Relaxed structures: Fm-3m LaSb(100) on R3m MoS2(0001)

5 cells of LaSb(100) on 12 of MoS2(0001), with [001] along [1-210]; the film is strained by +1.0% and −2.8% in the plane and +0.5% along its normal. The learned potential PET-MAD placed the film on the substrate, for up to three pairs of terminations. DFT then relaxed up to 6 Å on each side of the interface, with the rest of the substrate held and the rest of the film rigid, and the same atoms of each slab alone.

The interface (20 La, 48 Mo, 96 S and 20 Sb atoms), relaxed in r2SCAN+rVV10:
184
Lattice="6.3551 0 0 -3.1776 16.5111 0 0 0 48" pbc="T T F"
S 1.587 0.926 6.725
S 4.764 0.926 6.725
S -0.002 3.678 6.725
S 3.175 3.678 6.725
S 1.587 6.43 6.725
S 4.764 6.43 6.725
S -0.002 9.182 6.725
S 3.175 9.182 6.725
S -1.591 11.934 6.725
S 1.587 11.934 6.725
S -0.002 14.686 6.725
S 3.175 14.686 6.725
Mo 3.175 0.009 8.279
Mo 6.353 0.009 8.279
Mo 1.586 2.76 8.279
Mo 4.764 2.76 8.279
Mo -0.002 5.512 8.279
Mo 3.175 5.512 8.279
Mo 1.586 8.264 8.279
Mo 4.764 8.264 8.279
Mo -0.002 11.016 8.279
Mo 3.175 11.016 8.279
Mo -1.591 13.768 8.279
Mo 1.586 13.768 8.279
S 1.587 0.927 9.833
S 4.764 0.927 9.833
S -0.002 3.679 9.833
S 3.176 3.679 9.833
S 1.587 6.431 9.833
S 4.764 6.431 9.833
S -0.002 9.183 9.833
S 3.176 9.183 9.833
S -1.591 11.935 9.833
S 1.587 11.935 9.833
S -0.002 14.687 9.833
S 3.176 14.687 9.833
S 0 0 12.868
S 3.178 0 12.868
S 1.589 2.752 12.868
S 4.766 2.752 12.868
S 0 5.504 12.868
S 3.178 5.504 12.868
S -1.589 8.255 12.868
S 1.589 8.255 12.868
S 0 11.007 12.868
S 3.178 11.007 12.868
S -1.589 13.759 12.868
S 1.589 13.759 12.868
Mo 0 1.835 14.422
Mo 3.178 1.835 14.422
Mo 1.589 4.586 14.422
Mo 4.766 4.586 14.422
Mo 0 7.338 14.422
Mo 3.178 7.338 14.422
Mo -1.589 10.09 14.422
Mo 1.589 10.09 14.422
Mo 0 12.842 14.422
Mo 3.178 12.842 14.422
Mo -1.589 15.594 14.422
Mo 1.589 15.594 14.422
S 0 0 15.977
S 3.178 0 15.977
S 1.589 2.752 15.977
S 4.766 2.752 15.977
S 0 5.504 15.977
S 3.178 5.504 15.977
S -1.589 8.255 15.977
S 1.589 8.255 15.977
S 0 11.007 15.977
S 3.178 11.007 15.977
S -1.589 13.759 15.977
S 1.589 13.759 15.977
S 0 1.835 19.071
S 3.178 1.835 19.071
S 1.589 4.586 19.071
S 4.766 4.586 19.071
S 0 7.338 19.071
S 3.178 7.338 19.071
S -1.589 10.09 19.071
S 1.589 10.09 19.071
S 0 12.842 19.071
S 3.178 12.842 19.071
S -1.589 15.594 19.071
S 1.589 15.594 19.071
Mo 1.589 0.917 20.625
Mo 4.766 0.917 20.625
Mo 0 3.669 20.625
Mo 3.178 3.669 20.625
Mo 1.589 6.421 20.625
Mo 4.766 6.421 20.625
Mo 0 9.173 20.625
Mo 3.178 9.173 20.625
Mo -1.589 11.925 20.625
Mo 1.589 11.925 20.625
Mo 0 14.677 20.625
Mo 3.178 14.677 20.625
S 0 1.835 22.18
S 3.178 1.835 22.18
S 1.589 4.586 22.18
S 4.766 4.586 22.18
S 0 7.338 22.18
S 3.178 7.338 22.18
S -1.589 10.09 22.18
S 1.589 10.09 22.18
S 0 12.842 22.18
S 3.178 12.842 22.18
S -1.589 15.594 22.18
S 1.589 15.594 22.18
S -0.01 3.653 25.245
S 3.195 3.653 25.245
S 1.592 6.389 25.192
S 4.77 6.421 25.246
S -0.015 9.169 25.203
S 3.199 9.169 25.203
S -1.585 11.947 25.236
S 1.592 11.922 25.188
S -0.007 14.685 25.242
S 3.192 14.685 25.241
S 1.592 0.91 25.253
S 4.77 0.915 25.264
Mo 1.592 8.245 26.716
Mo 4.77 2.743 26.827
Mo 1.592 2.756 26.782
Mo 0.013 5.496 26.78
Mo 3.171 5.496 26.78
Mo -1.585 8.265 26.797
Mo 0.016 11.003 26.756
Mo 3.169 11.003 26.756
Mo 1.592 13.746 26.759
Mo -1.586 13.77 26.813
Mo -3.175 16.504 26.81
Mo 0.005 16.505 26.81
S 1.592 6.436 28.289
S 0.04 9.172 28.326
S 3.144 9.172 28.325
S -1.585 11.905 28.349
S 1.592 11.911 28.289
S 1.592 0.932 28.368
S 4.77 0.894 28.386
S 0.017 3.674 28.372
S 3.167 3.674 28.372
S 4.77 6.425 28.363
S 0.031 14.662 28.368
S 3.154 14.662 28.368
La 1.591 2.541 31.291
La 1.591 15.744 31.348
La 1.591 9.133 31.375
Sb 4.768 2.535 31.5
Sb 1.591 5.826 31.484
La 4.768 5.826 31.485
Sb -1.587 9.134 31.495
La -1.587 12.441 31.477
Sb 1.591 12.448 31.483
Sb -1.587 15.743 31.478
Sb 1.59 2.534 34.656
La 4.768 2.517 34.687
La 1.59 5.825 34.71
Sb 4.768 5.834 34.719
La -1.587 9.136 34.7
Sb 1.59 9.133 34.676
Sb -1.587 12.442 34.717
La 1.59 12.439 34.709
Sb 1.591 15.733 34.665
La -1.587 15.758 34.683
La 1.591 2.531 37.983
Sb 4.766 2.53 37.954
Sb 1.589 5.833 37.954
La 4.769 5.833 37.983
Sb -1.589 9.135 37.954
La 1.591 9.136 37.983
La -1.586 12.438 37.983
Sb 1.589 12.437 37.954
Sb -1.589 15.739 37.954
La 1.591 15.74 37.983
La 4.77 2.534 41.112
La 1.592 5.836 41.112
La -1.585 9.139 41.112
La 1.592 12.441 41.112
La -1.585 15.743 41.112
Sb 1.592 2.534 41.289
Sb 4.769 5.837 41.289
Sb 1.592 9.139 41.289
Sb -1.586 12.441 41.289
Sb 1.592 15.743 41.289

The strained slab of Fm-3m LaSb(100) alone (20 La and 20 Sb atoms), relaxed in r2SCAN+rVV10:
40
Lattice="6.3551 0 0 -3.1776 16.5111 0 0 0 23.04" pbc="T T F"
Sb 4.765 2.526 6.581
Sb 1.588 5.828 6.58
Sb -1.59 9.13 6.582
Sb 1.588 12.433 6.58
Sb -1.59 15.735 6.581
La 1.588 2.526 6.703
La 4.765 5.828 6.703
La 1.588 9.13 6.702
La -1.59 12.433 6.702
La 1.588 15.735 6.703
Sb 1.587 2.525 9.899
La 4.764 2.523 9.862
La 1.588 5.825 9.863
Sb 4.765 5.827 9.899
La -1.59 9.128 9.862
Sb 1.587 9.129 9.899
Sb -1.59 12.431 9.899
La 1.587 12.429 9.862
La -1.59 15.732 9.862
Sb 1.587 15.733 9.899
Sb 4.763 2.52 13.136
Sb 1.585 5.823 13.136
Sb -1.592 9.125 13.136
Sb 1.585 12.427 13.136
Sb -1.592 15.729 13.136
La 1.588 2.521 13.165
La 4.766 5.823 13.165
La 1.588 9.126 13.165
La -1.59 12.428 13.165
La 1.588 15.73 13.165
La 4.766 2.524 16.295
La 1.589 5.826 16.295
La -1.589 9.129 16.295
La 1.589 12.431 16.295
La -1.589 15.733 16.295
Sb 1.589 2.525 16.471
Sb 4.766 5.827 16.471
Sb 1.589 9.129 16.471
Sb -1.589 12.431 16.471
Sb 1.589 15.733 16.471
